Relaxed point defects in Ta3Ga2N (P4132)

Each is one defect in a periodic cell, named by the atoms that it adds and removes. Nearby atoms may have rearranged, and its site needn't be the most stable one. Unless it was free, the lattice is the bulk crystal's, which may come from another functional.

One N vacancy (Ga16N7Ta24), relaxed in r2SCAN:
47
Lattice="-6.9799 -6.9799 0 0 6.9799 6.9799 -6.9799 0 -6.9799" pbc="T T T"
Ga -13.468 -6.488 -6.488
Ta -10.171 -2.637 -4.946
Ta -8.402 -0.323 -4.362
Ga -7.461 -3.01 -3.974
Ta -6.088 1.446 -3.779
Ta -9.617 -4.946 -3.191
Ga -10.954 -0.481 -3.01
Ga -3.977 -0.457 -3.029
Ta -11.926 -3.191 -2.637
N -7.849 0.871 -2.622
Ga -9.217 -2.237 -2.237
Ta -6.656 -0.875 -2.061
Ta -7.303 -4.362 -1.422
Ta -7.317 2.617 -1.408
Ga -4.748 1.284 -1.288
N -6.108 -2.622 -0.869
Ta -9.041 0.324 -0.875
Ta -2.069 0.316 -0.87
N -6.103 4.364 -0.876
Ga -9.99 -3.974 -0.481
Ga -10.009 3.003 -0.457
Ta -11.342 -1.422 -0.323
Ta -4.362 -1.408 -0.337
Ta -7.855 -2.061 0.324
Ta -7.85 4.911 0.316
Ga -6.495 0.485 0.485
Ta -5.533 -3.779 0.892
N -9.602 -0.869 0.871
N -2.616 -0.876 0.877
Ta -5.541 3.164 0.856
Ga -8.268 2.232 1.284
Ga -1.264 2.229 1.265
Ta -10.759 0.892 1.446
Ta -3.816 0.856 1.439
Ta -3.184 4.379 2.071
Ga -5.696 -1.288 2.232
Ga -5.715 5.716 2.229
Ta -8.388 -0.337 2.617
N -4.362 2.617 2.617
Ga -7.436 -3.029 3.003
Ta -6.124 1.439 3.164
Ta -2.601 2.071 3.796
N -7.856 0.877 4.364
Ta -4.909 3.796 4.379
Ga -2.23 4.75 4.75
Ta -6.664 -0.87 4.911
Ga -4.75 1.265 5.716
